Relaxed structures: amorphous SiO2/HfO2 with an oxide layer of 75% Cs and 25% La

Each slab has the added oxide between SiO2 below and HfO2 above. Learned potentials melted, quenched and relaxed it. DFT then relaxed only its middle, for up to 12 steps.

A slab (Cs6Hf24La2O102Si24), relaxed in r2SCAN:
158
Lattice="10.5 0 0 0 10.5 0 0 0 30" pbc="T T F"
O 5.884 4.93 5.084
O 6.747 2.186 5.17
O 7.482 9.965 5.236
O 4.007 6.961 5.368
O 6.456 7.503 5.382
O 4.28 2.982 5.533
O 2.08 8.963 5.576
O 2.395 1.121 5.652
Si 5.82 3.424 5.74
O 1.711 3.65 5.736
O 1.597 6.34 5.705
Si 5.43 6.338 5.811
Si 7.099 0.85 6.036
Si 7.484 8.54 6.048
Si 2.645 7.499 6.058
O 8.898 7.745 6.095
Si 2.865 2.581 6.173
O 9.919 5.189 6.155
Si 1.023 4.974 6.347
Si 1.762 10.338 6.407
O 0.201 0.15 6.736
O 5.765 0.5 6.936
Si 9.241 6.435 6.985
O 8.332 1.097 7.056
O 6.34 3.605 7.28
O 5.428 6.012 7.426
O 7.07 8.876 7.596
O 7.943 5.783 7.676
O 2.886 7.628 7.662
O 3.097 2.569 7.772
Si 9.657 0.679 7.866
O 1.308 4.886 7.949
O 2.472 10.2 7.85
Si 6.574 5.019 8.063
O 10.321 6.966 8.106
Si 6.027 9.979 8.187
Si 3.154 8.936 8.584
O 10.076 2.051 8.661
O 4.735 9.194 8.714
Si 0.414 5.633 9.038
O 9.486 10.086 9.1
O 6.655 0.316 9.401
Si 2.975 2.667 9.351
O 9.908 4.487 9.551
O 6.594 4.848 9.667
O 3.512 1.221 9.937
O 1.591 3.129 9.981
O 3.973 3.793 9.987
O 2.499 8.76 10.02
Si 10.483 2.839 10.117
O 1.295 6.268 10.223
Cs 8.13 7.493 10.518
Si 9.796 -0.001 10.677
O 0.212 1.257 10.822
Si 6.848 0.903 10.889
O 7.02 2.517 10.924
Si 6.786 4.126 11.133
O 8.258 0.165 11.38
O 0.228 9.319 11.378
Si 3.835 0.954 11.497
Si 1.862 9.036 11.469
O 9.943 3.252 11.645
Si 3.885 3.961 11.609
O 5.44 0.534 11.692
Si 1.54 6.111 11.822
O 7.988 4.875 11.918
O 5.415 4.386 11.997
O 2.779 5.052 12.1
O 2.822 10.273 12.068
O 3.623 2.431 12.218
O 1.98 7.631 12.296
O 0.115 5.676 12.467
Si 9.476 4.438 12.621
O 9.293 4.128 14.15
Cs 3.629 1.093 14.987
Cs 9.653 0.986 15.329
O 1.545 2.999 16.027
La 0.223 4.888 16.097
O 1.316 6.779 16.148
O 1.496 0.108 16.646
Cs 7.075 3.659 16.937
Cs 6.295 9.343 17.141
O 3.773 1.936 17.549
La 0.857 8.508 17.494
Hf 1.702 1.857 17.619
O 9.171 9.249 17.609
O 9.308 5.649 17.693
Cs 3.855 5.706 18.003
O 10.18 2.253 18.084
O 2.31 3.391 19.199
O 5.449 3.629 19.172
O 2.366 7.846 19.314
O 5.091 7.971 19.269
O 2.405 0.473 19.413
O 7.689 0.556 19.361
O 7.653 7.441 19.398
O 5.027 0.358 19.473
Hf 4.094 2.227 19.538
O 8.176 3.912 19.601
Hf 9.004 5.879 19.627
Hf 8.781 9.224 19.557
Hf 9.117 2.036 19.785
O 10.204 7.794 19.932
Hf 3.832 9.29 19.98
O 10.146 0.098 20.183
O 0.307 5.431 20.425
Hf 6.494 3.99 20.933
Hf 1.392 7.266 20.949
O 0.179 2.455 20.996
Hf 1.572 3.955 20.982
O 5.408 5.67 20.975
Hf 6.276 7.426 20.961
Hf 6.412 0.492 21.062
Hf 1.314 0.662 21.071
O 5.362 2.229 21.249
O 7.908 5.757 21.448
O 7.75 9.247 21.407
O 7.878 2.098 21.495
O 2.713 2.202 21.468
O 2.582 5.702 21.475
O 2.281 9.223 21.474
O 5.13 9.222 21.498
O 1.414 0.469 23.128
O 6.665 0.466 23.13
O 1.41 3.956 23.139
O 6.661 3.956 23.132
O 1.412 7.455 23.128
O 6.663 7.456 23.126
O 3.938 0.459 23.319
O 9.188 0.463 23.327
O 3.935 3.955 23.332
O 9.186 3.959 23.335
O 3.934 7.453 23.317
O 9.185 7.461 23.323
Hf 2.818 2.206 23.618
Hf 8.07 2.21 23.62
Hf 2.818 5.703 23.617
Hf 8.07 5.709 23.615
Hf 2.822 9.207 23.605
Hf 8.073 9.211 23.614
Hf 0.158 0.46 24.713
Hf 5.404 0.456 24.71
Hf 0.154 3.958 24.722
Hf 5.406 3.954 24.715
Hf 0.154 7.459 24.71
Hf 5.403 7.454 24.705
O 1.446 2.206 25.092
O 4.255 2.202 25.144
O 6.694 2.208 25.09
O 9.506 2.209 25.149
O 1.445 5.711 25.089
O 4.256 5.709 25.141
O 6.694 5.708 25.082
O 9.504 5.714 25.143
O 1.446 9.211 25.073
O 4.255 9.204 25.131
O 6.694 9.207 25.077
O 9.507 9.21 25.142

A slab (Cs6Hf24La2O102Si24), relaxed in r2SCAN:
158
Lattice="10.5 0 0 0 10.5 0 0 0 30" pbc="T T F"
O 0.84 8.941 5.093
O 9.098 7.178 5.336
O 5.346 7.885 5.412
O 3.725 9.862 5.357
O 6.382 10.398 5.547
O 8.989 4.465 5.598
O 1.665 0.791 5.66
O 8.192 1.866 5.753
O 2.261 3.598 5.825
O 4.191 5.452 5.789
O 6.791 5.821 5.813
Si 2.143 9.735 5.798
Si 9.937 8.491 5.872
Si 5.168 9.394 5.98
O 8.937 9.77 5.962
Si 8.383 5.905 6.082
Si 5.375 6.476 6.211
Si 7.77 0.373 6.261
Si 1.586 2.216 6.422
Si 9.028 3.075 6.45
O 0.037 2.566 6.628
Si 2.922 4.879 6.616
O 1.899 6.135 6.855
O 2.336 8.826 7.159
O 10.449 7.977 7.327
Si 1.474 7.513 7.635
O 5.347 9.317 7.609
O 8.534 5.994 7.708
O 2.355 1.893 7.809
O 5.153 6.781 7.808
O 7.542 0.557 7.857
O 8.458 3.424 7.948
O 3.437 4.273 8.047
Si 5.214 8.133 8.723
Si 8.52 4.809 8.818
Si 2.932 2.97 8.862
O 1.567 7.214 9.21
O 4.252 2.228 9.437
Si 7.441 0.713 9.455
O 9.908 4.898 9.641
O 3.879 8.355 9.568
O 6.406 8.017 9.843
O 5.938 0.219 9.893
O 7.316 4.99 9.891
O 1.891 3.231 10.044
O 8.666 10.379 10.066
O 7.501 2.146 10.28
Si 4.699 1.116 10.491
O 0.101 8.883 10.572
Si 1.137 7.666 10.696
O 0.404 1.143 10.78
O 3.551 0.066 10.931
Si 3.657 8.96 11.045
Si 9.993 10.326 10.999
Si 10.227 5.052 11.22
Si 1.253 2.455 11.366
Si 7.36 5.188 11.505
O 0.723 6.303 11.47
Si 6.344 8.018 11.483
O 2.336 8.264 11.616
O 5.288 1.907 11.771
Si 6.872 2.261 11.794
O 0.161 3.64 11.845
O 8.868 5.523 11.982
O 6.473 6.457 11.963
O 4.886 8.521 11.994
O 7.4 8.979 12.197
O 6.955 3.812 12.262
O 2.206 2.154 12.551
O 9.605 10.222 12.578
O 7.519 1.186 12.806
Si 8.067 10.152 13.157
Cs 2.687 4.965 14.234
Cs 4.261 1.093 14.534
Cs 0.089 1.955 14.683
O 7.923 9.822 14.681
Cs 8.673 6.753 15.079
O 0.69 6.204 16.032
O 3.033 2.924 16.097
Cs 2.093 9.06 16.716
La 7.311 0.039 17.012
O 8.238 2.176 16.966
O 5.091 0.063 17.133
O 0.453 3.097 17.18
O 5.481 3.934 17.23
O 8.767 4.938 17.498
Hf 0.385 5.047 17.537
Cs 5.246 7.002 17.527
Hf 3.644 3.341 17.836
O 9.652 10.436 17.919
Hf 7.254 3.663 18.052
Hf 9.861 1.956 18.291
O 2.411 4.915 18.267
O 6.671 9.264 18.93
O 3.462 1.653 18.975
O 6.454 1.711 19.008
O 3.95 8.807 19.038
Hf 4.878 0.041 19.198
O 1.361 8.576 19.236
O 0.801 1.217 19.41
O 6.744 5.184 19.367
O 0.269 5.372 19.532
O 8.708 2.983 19.637
Hf 10.375 9.729 19.773
O 3.933 4.051 20.146
O 9.124 8.047 20.105
Hf 2.146 5.211 20.464
O 8.73 0.155 20.622
La 8.841 5.658 20.603
O 3.811 6.605 20.598
Hf 2.307 1.507 20.718
Hf 2.757 8.497 20.676
Hf 7.427 8.878 20.718
Hf 7.433 1.74 20.773
Hf 5.351 5.223 20.8
O 3.624 10.462 20.887
O 6.264 0.061 21.222
O 1.48 3.413 21.23
O 6.455 3.484 21.347
O 1.374 6.938 21.334
O 6.594 7.023 21.252
O 1.16 10.286 21.316
O 2.536 1.71 22.916
O 7.785 1.721 22.907
O 2.538 5.216 22.914
O 7.788 5.207 22.907
O 2.534 8.712 22.915
O 7.782 8.709 22.907
O 0.01 1.715 23.102
O 5.258 1.714 23.102
O 0.013 5.215 23.107
O 5.261 5.213 23.1
O 0.008 8.714 23.101
O 5.257 8.714 23.103
Hf 1.13 3.464 23.398
Hf 6.381 3.464 23.393
Hf 1.129 6.965 23.399
Hf 6.377 6.964 23.389
Hf 1.127 10.464 23.398
Hf 6.374 10.464 23.39
Hf 3.796 1.712 24.498
Hf 9.043 1.713 24.491
Hf 3.798 5.212 24.496
Hf 9.042 5.211 24.493
Hf 3.792 8.712 24.498
Hf 9.041 8.712 24.49
O 2.507 3.465 24.868
O 4.948 3.463 24.92
O 7.754 3.466 24.868
O 10.195 3.462 24.921
O 2.504 6.965 24.871
O 4.947 6.962 24.919
O 7.752 6.961 24.859
O 10.193 6.965 24.923
O 2.501 10.462 24.869
O 4.944 10.464 24.922
O 7.751 10.465 24.855
O 10.191 10.463 24.919

A slab (Cs6Hf24La2O102Si24), relaxed in r2SCAN:
158
Lattice="10.5 0 0 0 10.5 0 0 0 30" pbc="T T F"
O 9.739 0.756 5.054
O 1.187 9.284 5.183
O 9.006 8.667 5.381
O 8.738 3.546 5.48
O 8.251 6.157 5.465
Si 10.173 9.781 5.64
O 2.245 6.961 5.84
O 3.973 8.956 5.783
O 6.047 0.08 5.899
Si 9.345 2.083 5.964
O 5.645 2.652 5.99
O 3.972 4.904 5.989
O 6.487 8.022 6.052
Si 2.411 8.58 6.055
Si 8.047 7.609 6.178
Si 8.325 4.835 6.402
O 3.032 2.526 6.508
Si 5.438 9.182 6.458
O 0.265 2.458 6.63
Si 4.377 3.445 6.622
Si 6.451 1.424 6.702
O 8.058 1.578 6.824
Si 2.793 5.747 6.769
O 1.712 4.614 7.24
O 6.914 4.845 7.249
Si 1.647 2.975 7.263
O 10.213 9.863 7.261
O 9.506 5.06 7.515
O 2.159 9.079 7.591
O 8.411 7.379 7.787
O 3.34 6.514 8.081
O 5.422 9.258 8.101
O 5.941 1.275 8.235
O 4.755 3.789 8.182
O 0.404 7.352 8.184
Si 0.667 8.96 8.205
Si 9.608 6.411 8.413
Si 6.05 4.673 8.63
O 1.731 2.239 8.692
Si 5.877 10.435 9.13
O 5.473 6.028 9.37
Si 3.903 6.515 9.592
O 6.981 3.913 9.732
O 0.29 9.419 9.658
O 7.344 10.162 9.817
O 10.405 3.441 10.033
O 9.621 5.989 9.982
Si 1.16 2.418 10.175
O 4.857 0.253 10.338
O 3.116 5.373 10.412
O 3.587 7.925 10.364
Si 10.046 4.734 10.934
O 0.732 1.087 10.96
O 2.287 3.045 11.108
Si 0.328 10.041 11.11
O 7.913 1.886 11.2
Si 7.391 3.433 11.227
Si 7.822 0.26 11.259
Si 2.496 4.568 11.645
O 9.27 10.089 11.7
O 8.681 4.336 11.753
O 0.876 5.042 11.87
Si 2.989 8.355 11.879
O 1.478 9.192 11.881
Si 4.979 0.228 11.963
O 6.169 3.648 12.263
O 6.586 10.422 12.298
O 4.012 9.532 12.448
O 4.535 1.645 12.603
O 3.578 4.235 12.816
O 2.872 7.095 12.792
Si 4.837 3.179 13.17
Cs 1.75 1.22 14.19
Cs 0.41 7.248 14.253
O 5.074 3.279 14.714
Cs 7.96 4.283 14.876
Cs 4.312 6.255 15.247
Cs 7.064 9.844 15.527
O 4.392 0.076 16.11
O 1.193 9.592 16.074
O 10.278 2.744 16.155
O 7.217 2.094 16.586
O 0.936 5.46 16.728
O 9.273 7.661 16.686
O 2.562 1.924 16.849
La 4.912 2.221 17.201
Hf 1.35 3.394 17.273
Hf 2.962 9.967 17.273
O 3.163 7.951 17.38
Hf 10.395 9.257 17.474
O 9.073 0.2 17.647
Hf 8.898 2.211 17.568
O 8.655 4.434 17.73
Hf 9.799 6.096 17.818
O 3.082 4.495 18.053
Hf 2.33 6.401 18.397
O 5.848 4.9 18.541
O 0.518 7.629 18.689
O 1.254 10.198 18.67
O 4.123 0.097 18.846
O 0.276 2.691 18.754
O 7.782 2.579 19.413
O 0.735 5.287 19.393
O 8.476 6.44 19.445
Hf 7.505 4.655 19.513
O 4.558 2.59 19.608
Cs 5.867 8.187 19.641
O 3.605 6.45 19.831
Hf 4.343 4.56 20.016
Hf 0.89 0.132 20.575
Hf 4.074 0.94 20.619
O 2.111 1.766 20.603
Hf 0.797 3.431 20.596
La 10.214 6.98 20.949
O 9.826 1.501 20.978
O 6.177 0.482 21.062
Hf 7.87 1.628 21.134
O 2.58 4.291 21.137
O 6.158 4.499 21.09
O 9.867 9.34 21.097
O 9.547 4.383 21.18
O 2.671 9.851 21.17
O 7.884 2.949 22.775
O 0.871 2.951 22.77
O 4.396 2.952 22.772
O 0.886 8.202 22.768
O 4.406 8.204 22.765
O 7.896 8.201 22.77
O 0.887 0.23 22.961
O 4.391 0.231 22.959
O 7.89 0.231 22.968
O 0.888 5.477 22.968
O 4.394 5.479 22.969
O 7.89 5.48 22.974
Hf 2.64 9.62 23.245
Hf 6.142 9.616 23.249
Hf 2.638 4.371 23.252
Hf 6.141 4.366 23.261
Hf 9.636 4.365 23.258
Hf 9.637 9.616 23.251
Hf 0.883 1.703 24.353
Hf 4.388 1.702 24.354
Hf 7.886 1.703 24.36
Hf 0.892 6.955 24.354
Hf 4.396 6.957 24.353
Hf 7.894 6.956 24.36
O 2.63 3.001 24.72
O 6.135 2.999 24.738
O 9.629 3 24.736
O 2.647 8.255 24.717
O 6.146 8.253 24.728
O 9.642 8.252 24.731
O 2.637 0.562 24.771
O 6.133 0.556 24.776
O 9.638 0.556 24.778
O 2.642 5.815 24.777
O 6.141 5.811 24.785
O 9.645 5.809 24.782

A slab (Cs6Hf24La2O102Si24), relaxed in r2SCAN:
158
Lattice="10.5 0 0 0 10.5 0 0 0 30" pbc="T T F"
O 8.508 2.124 5.291
O 2.84 7.321 5.341
O 8 7.351 5.302
O 0.157 7.94 5.258
O 0.565 1.267 5.446
O 5.884 2.443 5.531
O 5.411 6.386 5.506
O 2.162 9.77 5.455
O 3.276 1.653 5.662
O 7.429 4.682 5.659
O 9.048 9.944 5.657
Si 1.643 8.293 5.838
Si 9.534 1 5.924
Si 9.2 8.319 5.908
Si 7.337 3.072 5.965
Si 6.974 6.236 5.978
Si 1.981 0.748 6.071
Si 3.934 6.487 6.2
O 3.195 5.057 6.425
Si 4.66 1.943 6.48
O 4.979 0.571 7.296
O 1.437 8.235 7.435
O 9.583 1.3 7.527
O 9.196 7.953 7.511
O 7.467 2.858 7.573
O 4.41 3.12 7.57
O 7.012 6.582 7.579
O 4.149 7.168 7.642
O 1.915 0.639 7.716
Si 3.121 4.091 7.713
O 1.792 3.168 7.845
O 7.395 0.229 8.143
Si 8.22 1.629 8.331
Si 5.835 0.018 8.549
Si 8.152 7.243 8.539
Si 1.863 1.843 8.808
O 5.29 9.067 9.029
O 3.127 4.954 9.06
Si 4.384 7.708 9.12
Si 1.451 8.385 9.068
O 8.82 6.068 9.457
O 5.68 1.226 9.632
O 7.693 8.404 9.565
O 0.484 7.27 9.701
O 2.946 8.139 9.68
O 3.143 1.717 9.816
O 0.627 2.073 9.813
O 0.994 9.76 9.794
O 8.347 2.064 9.857
O 4.902 6.46 10.122
Si 3.96 5.093 10.414
Si 4.572 1.971 10.527
Si 9.882 6.543 10.62
O 4.673 3.628 10.735
Si 8.168 8.893 11.039
O 9.321 9.998 11.15
Si 0.625 2.201 11.43
Si 8.16 2.643 11.377
Si 0.46 9.821 11.371
O 0.178 5.458 11.497
O 7.49 4.03 11.621
O 2.982 5.501 11.638
O 8.873 7.48 11.598
O 6.81 9.468 11.758
O 4.835 1.111 11.918
O 1.028 0.739 12.002
O 9.687 2.62 11.983
O 1.672 3.323 11.97
O 7.412 1.487 12.286
Si 1.535 4.944 12.299
O 0.86 8.641 12.315
Si 6.276 0.39 12.528
Cs 6.488 6.127 12.746
Cs 3.45 8.81 13.198
O 1.508 5.276 13.827
Cs 4.111 3.117 14.001
O 5.954 10.494 14.02
Cs 9.963 7.322 14.533
Cs 9.075 3.234 14.936
O 3.559 1.228 15.814
Cs 3.034 5.963 16.163
La 5.473 0.343 16.418
La 1.701 0.194 16.61
O 7.041 2.323 16.685
O 0.434 8.629 16.72
O 3.795 8.948 16.797
O 0.215 2.099 16.857
O 8.885 6.884 18.421
O 5.245 1.686 18.528
Hf 7.046 2.983 18.496
O 8.991 3.918 18.502
O 5.367 4.246 18.508
O 2.08 4.265 18.508
O 5.587 7.05 18.484
O 2.057 7.064 18.487
O 2.197 1.706 18.565
Hf 0.405 2.973 18.573
Hf 0.22 8.186 18.627
O 8.918 9.464 18.594
O 5.751 9.577 18.558
Hf 3.79 8.292 18.704
O 1.945 9.579 18.689
Hf 7.297 8.101 19.016
Hf 3.736 2.948 19.078
O 7.436 1.426 19.776
O 0.079 1.446 19.879
Hf 9.011 5.442 20.009
Hf 9.017 0.191 20.147
Hf 5.526 0.365 20.1
Hf 5.505 5.63 20.07
Hf 1.982 5.681 20.058
Hf 1.989 0.389 20.156
O 0.202 6.682 20.161
O 3.779 6.736 20.247
O 7.282 6.718 20.428
O 3.828 9.514 20.433
O 3.76 1.532 20.537
O 0.271 4.194 20.494
O 7.204 4.206 20.463
O 3.754 4.246 20.593
O 0.246 9.463 20.556
O 7.244 9.462 20.613
O 2.009 0.107 22.212
O 5.506 0.114 22.208
O 9.004 0.11 22.209
O 2.008 5.358 22.213
O 5.505 5.365 22.21
O 9.007 5.359 22.208
O 2.006 2.829 22.404
O 5.506 2.837 22.402
O 9.007 2.832 22.404
O 2.006 8.079 22.406
O 5.506 8.087 22.409
O 9.007 8.082 22.399
Hf 0.257 3.946 22.694
Hf 3.755 3.95 22.694
Hf 7.257 3.951 22.691
Hf 0.257 9.196 22.691
Hf 3.755 9.199 22.696
Hf 7.257 9.201 22.692
Hf 2.006 1.36 23.796
Hf 5.506 1.364 23.792
Hf 9.005 1.361 23.794
Hf 2.006 6.61 23.797
Hf 5.505 6.613 23.797
Hf 9.006 6.612 23.791
O 0.254 0.066 24.163
O 3.757 0.068 24.169
O 7.256 0.069 24.167
O 0.256 2.508 24.223
O 3.755 2.509 24.22
O 7.255 2.511 24.217
O 0.256 5.316 24.165
O 3.757 5.318 24.169
O 7.256 5.318 24.165
O 0.253 7.759 24.22
O 3.754 7.759 24.224
O 7.259 7.761 24.219

A slab (Cs6Hf24La2O102Si24), relaxed in r2SCAN:
158
Lattice="10.5 0 0 0 10.5 0 0 0 31" pbc="T T F"
O 2.934 7.616 5.455
O 2.021 5.082 5.609
O 2.283 10.496 5.823
O 10.009 3.853 5.974
O 4.697 5.555 6.013
Si 3.159 6.142 6.139
O 1.854 2.555 6.229
O 7.084 4.106 6.229
Si 2.674 8.983 6.337
Si 1.091 3.98 6.407
O 6.705 0.15 6.587
Si 2.622 1.268 6.807
O 4.266 1.364 6.795
Si 8.585 3.684 6.82
O 9.384 10.019 6.784
Si 6.032 5.204 6.903
O 4.204 9.258 6.914
Si 5.177 0.056 7.194
O 8.49 2.088 7.164
O 6.965 6.523 7.157
O 1.292 8.655 7.168
Si 8.154 0.487 7.315
O 9.471 7.399 7.387
Si 10.236 8.835 7.58
O 2.877 6.383 7.726
O 1.141 4.42 7.973
O 8.774 4.814 8.001
Si 8.352 6.4 8.019
O 2.164 1.002 8.367
O 5.543 4.683 8.377
Si 2.068 5.465 8.79
O 5.476 10.496 8.757
O 8.065 0.122 8.893
O 10.206 9.215 9.16
O 7.984 6.781 9.53
O 3.229 4.742 9.635
Si 4.825 4.838 9.795
O 1.084 6.271 9.756
Si 2.403 1.374 9.913
Si 9.053 10.015 10.022
Si 5.1 0.246 10.315
O 3.968 1.412 10.252
O 1.746 2.804 10.304
O 5.126 6.241 10.553
O 5.295 3.661 10.802
O 1.707 0.283 10.86
O 9.651 0.7 10.95
Si 8.305 7.291 11.018
O 8.345 8.905 10.988
O 4.412 9.433 11.008
O 6.311 0.743 11.275
Si 0.736 6.314 11.345
O 9.644 6.561 11.529
Si 1.689 3.322 11.848
Si 0.49 0.613 11.889
O 1 4.792 11.933
O 1.54 7.544 11.94
Si 5.572 6.43 12.1
O 7.168 6.77 12.062
Si 4.788 3.579 12.352
O 3.175 3.448 12.488
O 0.804 2.113 12.553
Si 4.258 9.134 12.619
O 5.299 5.044 12.938
O 4.815 7.614 12.853
O 0.37 9.877 12.881
Si 6.249 0.899 12.95
O 5.484 2.377 13.141
Si 1.29 8.54 13.275
O 2.815 9.229 13.302
O 5.225 10.194 13.358
Cs 8.69 4.043 13.474
O 7.641 0.957 13.691
O 0.676 7.722 14.419
Cs 7.496 8.391 14.945
Cs 2.793 1.076 15.649
O 6.066 0.443 15.908
Hf 7.989 1.19 15.905
Cs 2.722 6.179 15.944
O 8.875 2.913 16
O 9.22 10.278 16.314
O 0.539 4.781 16.462
Cs 5.933 4.101 16.872
Cs 9.896 7.244 17.152
O 1.425 9.305 17.251
O 0.629 1.755 17.538
Hf 10.086 3.634 17.571
O 7.391 1.479 17.831
Hf 5.892 0.006 17.892
Hf 0.055 10.477 17.931
O 3.357 4.067 17.983
O 6.846 8.803 18.02
O 8.596 5.036 18.074
O 3.955 0.201 18.165
La 2.756 8.648 19.227
O 1.295 6.639 19.341
O 1.088 3.696 19.358
O 9.008 0.005 19.471
La 2.777 1.817 19.537
O 6.551 3.42 19.452
Hf 2.813 5.04 19.562
O 4.11 6.587 19.632
O 9.165 3.124 19.682
O 1.095 10.303 19.735
O 6.399 0.193 19.894
Hf 7.603 1.806 19.89
Hf 7.788 4.952 19.91
O 6.984 6.847 20.028
Hf 7.645 8.852 19.955
O 3.857 3.672 20.649
O 9.573 8.384 20.738
O 4.539 9.03 20.654
Hf 0.1 3.534 21.1
Hf 0.411 6.878 21.136
O 9.39 5.282 21.247
Hf 5.212 7.222 21.25
Hf 10.239 10.471 21.305
O 1.561 5.044 21.436
O 0.98 1.683 21.456
O 1.948 8.171 21.525
O 3.611 1.134 21.59
O 8.784 1.468 21.62
O 6.836 4.427 21.729
O 6.813 8.932 21.72
Hf 4.981 3.631 22.296
Hf 5.007 10.3 22.293
O 6.069 1.835 22.375
O 4.178 5.663 22.393
O 6.529 6.76 22.852
O 4.497 8.279 23.038
O 0.97 10.087 23.036
O 0.606 3.443 23.162
O 0.824 6.703 23.176
O 8.981 10.062 23.16
Hf 2.182 1.451 23.298
Hf 7.821 5.131 23.416
O 8.867 6.921 23.414
Hf 7.787 1.308 23.451
O 3.23 3.269 23.451
Hf 2.124 5.064 23.476
Hf 2.413 8.488 23.485
O 8.476 3.227 23.655
O 3.409 10.412 23.723
Hf 7.483 8.431 23.821
O 6.48 10.224 23.819
O 5.911 4.644 24.196
Hf 5.038 6.507 24.275
O 3.043 6.654 24.536
Hf 10.289 10.161 24.749
Hf 10.113 3.276 24.856
Hf 10.227 6.814 24.875
O 1.001 1.492 24.961
O 8.997 1.311 25.143
O 1.082 8.539 25.115
O 0.993 4.918 25.184
O 9.017 5.101 25.196
O 6.314 7.634 25.226
O 9.055 8.571 25.3

A slab (Cs6Hf24La2O102Si24), relaxed in r2SCAN:
158
Lattice="10.5 0 0 0 10.5 0 0 0 31" pbc="T T F"
O 0.076 7.246 5.486
O 2.615 6.814 5.662
O 7.717 6.801 6.015
O 3.907 4.44 6.066
O 1.752 9.341 6.128
O 5.443 2.107 6.152
O 6.523 4.466 6.203
Si 1.427 7.761 6.237
O 3.986 0.092 6.312
O 5.176 6.732 6.304
Si 9.23 7.217 6.415
Si 3.738 6.014 6.494
O 6.92 10.473 6.498
Si 5.208 3.607 6.629
O 9.103 8.836 6.601
Si 5.449 0.635 6.832
Si 6.545 5.991 6.771
Si 2.524 10.424 7.059
O 1.488 1.186 7.285
Si 8.323 10.082 7.268
O 9.348 0.839 7.47
O 10.342 3.313 7.499
O 9.539 5.99 7.459
O 1.266 7.563 7.854
Si 0.108 1.765 7.98
O 3.376 6.123 8.079
O 5.057 3.62 8.246
Si 10.142 4.735 8.28
O 6.45 5.825 8.422
O 5.37 0.556 8.451
O 2.964 9.984 8.578
O 7.96 9.428 8.695
O 1.083 5.178 8.89
Si 2.001 6.512 8.85
Si 5.653 4.68 9.309
Si 4.172 0.146 9.457
O 0.546 1.788 9.551
O 9.315 4.491 9.703
O 4.761 9.199 9.963
O 6.684 3.786 10.135
Si 8.283 8.878 10.211
O 4.435 5.129 10.296
O 2.355 7.176 10.27
O 9.616 8.151 10.518
O 2.608 3.252 10.705
O 3.92 1.004 10.795
O 6.954 7.958 10.759
Si 1.231 2.373 10.899
O 8.126 10.265 11.141
Si 5.54 8.582 11.199
Si 9.563 4.377 11.306
Si 3.73 4.219 11.456
O 10.482 3.075 11.658
Si 6.668 3.383 11.679
Si 2.862 7.827 11.65
O 2.692 9.428 11.806
O 6.777 1.827 11.945
O 4.47 7.542 11.919
O 1.636 1.219 11.97
O 0.004 5.54 11.971
Si 3.082 0.466 12.118
O 8.103 4.156 12.125
Si 7.107 0.283 12.27
O 5.138 3.752 12.252
O 5.795 9.799 12.26
O 2.757 4.917 12.539
O 1.897 7.226 12.809
Si 1.335 5.682 12.984
Cs 10.397 9.473 12.997
O 3.708 0.859 13.554
O 7.7 0.215 13.74
Cs 8.223 6.555 13.942
O 0.917 5.356 14.456
Cs 0.578 2.412 14.868
O 2.462 9.5 14.892
Si 3.591 0.085 15.068
Cs 4.428 7.094 15.125
O 5.091 9.967 15.487
Hf 7.163 0.014 15.677
O 7.957 8.808 16.074
O 8.714 1.158 16.153
O 3.468 1.094 16.373
Cs 0.992 7.551 16.397
O 7.206 5.994 16.59
O 6.479 0.623 17.52
Hf 7.549 7.522 17.623
Hf 4.598 10.461 17.802
O 0.613 1.746 17.861
O 2.975 9.102 18.027
La 9.407 0.435 18.087
Cs 6.872 3.465 18.151
O 5.857 8.49 18.161
O 9.437 8.137 18.307
La 2.183 2.827 18.732
O 4.19 1.555 19.09
O 0.892 4.555 19.508
O 7.319 6.655 19.585
O 0.772 9.872 19.76
Hf 2.635 8.699 19.886
O 4.511 9.777 19.922
O 7.87 9.503 19.995
O 4.087 7.211 20.178
Hf 9.822 8.411 20.218
O 1.177 7.318 20.282
Hf 6.031 8.372 20.252
O 9.47 1.417 20.591
O 6.194 1.68 21.015
O 2.361 1.81 20.983
Hf 4.34 0.891 21.088
Hf 0.683 5.493 21.145
Hf 0.756 0.648 21.337
Hf 7.764 0.531 21.355
Hf 7.775 5.729 21.361
O 9.439 6.874 21.365
Hf 4.492 5.751 21.462
O 6.035 4.484 21.628
O 2.645 4.876 21.721
O 2.552 9.801 21.72
O 9.435 4.45 21.77
O 6.134 7.023 21.791
O 6.08 9.753 21.848
O 9.653 9.724 21.877
O 0.816 0.482 23.45
O 4.307 0.482 23.45
O 7.813 0.477 23.447
O 0.82 5.729 23.431
O 4.303 5.73 23.432
O 7.813 5.724 23.429
O 0.815 3.2 23.643
O 4.315 3.201 23.643
O 7.814 3.195 23.633
O 0.818 8.454 23.633
O 4.313 8.454 23.633
O 7.815 8.45 23.626
Hf 2.564 4.317 23.921
Hf 6.065 4.312 23.917
Hf 9.565 4.311 23.916
Hf 2.565 9.573 23.93
Hf 6.065 9.568 23.925
Hf 9.566 9.567 23.926
Hf 0.815 1.73 25.037
Hf 4.314 1.731 25.036
Hf 7.815 1.728 25.033
Hf 0.817 6.977 25.017
Hf 4.313 6.979 25.018
Hf 7.815 6.976 25.012
O 2.564 0.435 25.412
O 6.065 0.432 25.403
O 9.564 0.43 25.405
O 2.563 5.685 25.396
O 6.063 5.683 25.383
O 9.566 5.68 25.384
O 2.565 8.127 25.449
O 6.067 8.123 25.444
O 9.563 8.121 25.442
O 2.565 2.88 25.456
O 6.068 2.877 25.455
O 9.561 2.876 25.454
